Relaxed crystal structures

Zr2O2TeS (P4mm), relaxed in r2SCAN:
{"group": "P4mm", "cell": {"a": 3.559, "c": 8.596}, "sites": [["O", "2c", 0.5, 0, 0], ["Zr", "1a", 0, 0, 0.143], ["Zr", "1b", 0.5, 0.5, 0.8543], ["Te", "1b", 0.5, 0.5, 0.3399], ["S", "1a", 0, 0, 0.7098]]}

Zr2Se3S (R-3m), relaxed in r2SCAN:
{"group": "R-3m", "cell": {"a": 7.562, "c": 18.872}, "sites": [["Zr", "3a", 0, 0, 0], ["Zr", "9d", 0.5, 0, 0.5], ["S", "6c", 0, 0, 0.2391], ["Se", "18h", 0.1676, -0.1676, 0.0829]]}

ZrSeS (F-43m), relaxed in r2SCAN:
{"group": "F-43m", "cell": {"a": 10.674}, "sites": [["Zr", "16e", 0.6228, 0.6228, 0.6228], ["S", "16e", 0.3819, 0.3819, 0.3819], ["Se", "16e", 0.8756, 0.8756, 0.8756]]}
